Relaxed structures: Im-3m Na(111) on P63/mmc Ti2AlN(0001)

1 cell of Na(111) on 4 of Ti2AlN(0001), with [01-1] along [11-20]; the film is strained by +0.6% and +0.6% in the plane and −0.1% along its normal. The learned potential PET-MAD placed the film on the substrate, for up to three pairs of terminations. DFT then relaxed up to 6 Å on each side of the interface, with the rest of the substrate held and the rest of the film rigid, and the same atoms of each slab alone.

The interface (Al8N8Na10Ti16), relaxed in r2SCAN+rVV10:
42
Lattice="5.9503 0 0 -2.9751 5.1531 0 0 0 38.4" pbc="T T F"
Al 0.001 1.715 7.396
Al 2.976 1.715 7.396
Al -1.486 4.291 7.396
Al 1.489 4.291 7.396
Ti 1.487 0.858 9.623
Ti 4.462 0.858 9.623
Ti 0 3.434 9.623
Ti 2.975 3.434 9.623
N 2.974 0.001 10.795
N 5.949 0.001 10.795
N 1.486 2.577 10.795
N 4.462 2.577 10.795
Ti -0.001 1.718 11.956
Ti 2.974 1.718 11.956
Ti -1.489 4.294 11.956
Ti 1.487 4.294 11.956
Al 1.488 0.859 14.162
Al 4.463 0.859 14.162
Al 0 3.435 14.162
Al 2.975 3.435 14.162
Ti 0.005 1.714 16.405
Ti 2.981 1.714 16.405
Ti -1.483 4.288 16.405
Ti 1.493 4.288 16.405
N 1.491 2.576 17.579
N 4.464 2.571 17.578
N -2.971 5.148 17.576
N 0.003 5.148 17.574
Ti 4.465 0.846 18.697
Ti 1.492 0.861 18.686
Ti -0.004 3.433 18.701
Ti 2.977 3.436 18.709
Na 4.385 2.258 21.546
Na 1.32 4.045 21.543
Na 1.286 0.45 21.619
Na 2.308 2.282 24.36
Na -0.67 3.988 25.081
Na 5.274 0.552 26.402
Na 2.298 2.27 27.644
Na -0.677 3.99 28.953
Na 5.271 0.557 29.931
Na 2.302 2.281 31.099

The strained slab of Im-3m Na(111) alone (Na10), relaxed in r2SCAN+rVV10:
10
Lattice="5.9503 0 0 -2.9751 5.1531 0 0 0 24" pbc="T T F"
Na 2.237 2.247 6.737
Na -0.735 3.95 8.008
Na 5.217 0.513 8.897
Na 2.248 2.256 10.241
Na -0.709 3.969 11.546
Na 5.268 0.544 12.567
Na 2.292 2.262 13.809
Na -0.684 3.983 15.118
Na 5.264 0.55 16.096
Na 2.295 2.273 17.263

The interface (Al8N8Na10Ti16), relaxed in r2SCAN+rVV10:
42
Lattice="5.9503 0 0 -2.9751 5.1531 0 0 0 38.4" pbc="T T F"
Ti 0.001 1.714 7.415
Ti 2.976 1.714 7.415
Ti -1.487 4.29 7.415
Ti 1.488 4.29 7.415
N 0 0.001 8.572
N 2.975 0.001 8.572
N -1.488 2.577 8.572
N 1.488 2.577 8.572
Ti 1.489 0.857 9.726
Ti 4.464 0.857 9.726
Ti 0.001 3.434 9.726
Ti 2.976 3.434 9.726
Al 0 1.718 11.946
Al 2.975 1.718 11.946
Al -1.488 4.294 11.946
Al 1.488 4.294 11.946
Ti 1.482 0.86 14.167
Ti 4.461 0.86 14.166
Ti -0.004 3.438 14.167
Ti 2.972 3.439 14.167
N -1.485 2.577 15.331
N 1.487 2.577 15.331
N -2.974 5.152 15.341
N 0.001 5.151 15.331
Ti 0.005 1.716 16.513
Ti 2.982 1.714 16.487
Ti -1.477 4.288 16.514
Ti 1.491 4.291 16.511
Al 1.527 0.884 18.712
Al 4.423 0.88 18.711
Al 2.971 3.394 18.711
Al 0.011 3.428 18.791
Na 5.938 0.016 21.25
Na 2.969 1.745 21.481
Na -0.013 3.492 22.362
Na -0.031 0.182 24.352
Na 2.946 1.906 25.064
Na -0.034 3.632 26.446
Na -0.035 0.197 27.688
Na 2.94 1.917 28.997
Na -0.037 3.638 29.975
Na -0.031 0.208 31.142
